Relaxed structures: I4/mmm BaO2(001) on Ibam SiS2(010)

2 cells of BaO2(001) on 1 of SiS2(010), with [1-10] along [001]; the film is strained by +4.1% and +3.1% in the plane and −1.3% along its normal. The learned potential PET-MAD placed the film on the substrate, for up to three pairs of terminations. DFT then relaxed up to 6 Å on each side of the interface, with the rest of the substrate held and the rest of the film rigid, and the same atoms of each slab alone.

The interface (12 Ba, 24 O, 16 S and 8 Si atoms), relaxed in r2SCAN+rVV10:
60
Lattice="5.5245 0 0 0 5.5796 0 0 0 51.2" pbc="T T F"
S 2.76 1.646 6.837
S 5.522 3.941 6.841
Si 1.379 2.792 7.991
Si 4.141 2.793 7.991
S 5.522 1.631 9.127
S 2.759 3.947 9.133
S 2.762 1.167 11.701
S 0 4.412 11.701
Si 1.381 0 12.829
Si 4.143 0 12.829
S 0 1.167 13.958
S 2.762 4.412 13.958
S 2.762 1.623 16.448
S 0 3.957 16.448
Si 1.381 2.79 17.576
Si 4.143 2.79 17.576
S 0 1.623 18.704
S 2.762 3.957 18.704
S 2.773 1.169 21.229
S 0.011 4.42 21.23
Si 1.392 0.005 22.362
Si 4.155 0.005 22.362
S 0.011 1.2 23.463
S 2.774 4.392 23.465
O 2.797 1.428 26.068
O 0.035 4.211 26.069
Ba 0.035 1.418 26.86
Ba 2.797 4.216 26.861
O 2.797 1.438 27.556
O 0.035 4.197 27.557
O 0.035 1.416 29.444
O 2.797 4.223 29.444
Ba 2.797 1.424 30.177
Ba 0.035 4.212 30.177
O 0.035 1.422 30.92
O 2.797 4.212 30.92
O 2.799 1.422 32.791
O 0.037 4.212 32.791
Ba 0.037 1.425 33.536
Ba 2.799 4.215 33.536
O 2.797 1.422 34.281
O 0.035 4.212 34.281
O 0.037 1.422 36.152
O 2.799 4.212 36.152
Ba 2.799 1.425 36.897
Ba 0.037 4.215 36.897
O 0.035 1.422 37.642
O 2.797 4.212 37.642
O 2.799 1.422 39.513
O 0.037 4.212 39.513
Ba 0.027 1.419 40.251
Ba 2.789 4.209 40.251
O 2.789 1.421 40.991
O 0.027 4.211 40.991
O 0.032 1.419 42.839
O 2.794 4.209 42.839
Ba 2.791 1.41 43.578
Ba 0.028 4.2 43.578
O 0.026 1.41 44.335
O 2.789 4.199 44.335

The strained slab of I4/mmm BaO2(001) alone (12 Ba and 24 O atoms), relaxed in r2SCAN+rVV10:
36
Lattice="5.5245 0 0 0 5.5796 0 0 0 32" pbc="T T F"
O 2.806 1.434 6.868
O 0.041 4.221 6.869
Ba 0.044 1.423 7.64
Ba 2.808 4.211 7.641
O 2.805 1.435 8.357
O 0.04 4.223 8.357
O 0.041 1.433 10.223
O 2.802 4.223 10.223
Ba 2.806 1.433 10.958
Ba 0.044 4.221 10.959
O 0.046 1.433 11.7
O 2.808 4.223 11.7
O 2.81 1.433 13.572
O 0.047 4.223 13.572
Ba 0.047 1.436 14.317
Ba 2.81 4.226 14.317
O 2.808 1.433 15.061
O 0.046 4.223 15.061
O 0.047 1.433 16.933
O 2.81 4.223 16.933
Ba 2.81 1.436 17.677
Ba 0.047 4.226 17.677
O 0.046 1.433 18.422
O 2.808 4.223 18.422
O 2.81 1.433 20.294
O 0.047 4.223 20.294
Ba 0.038 1.43 21.032
Ba 2.8 4.22 21.032
O 2.8 1.432 21.772
O 0.037 4.222 21.772
O 0.042 1.43 23.619
O 2.805 4.22 23.619
Ba 2.801 1.421 24.358
Ba 0.039 4.21 24.358
O 0.037 1.421 25.116
O 2.799 4.21 25.116
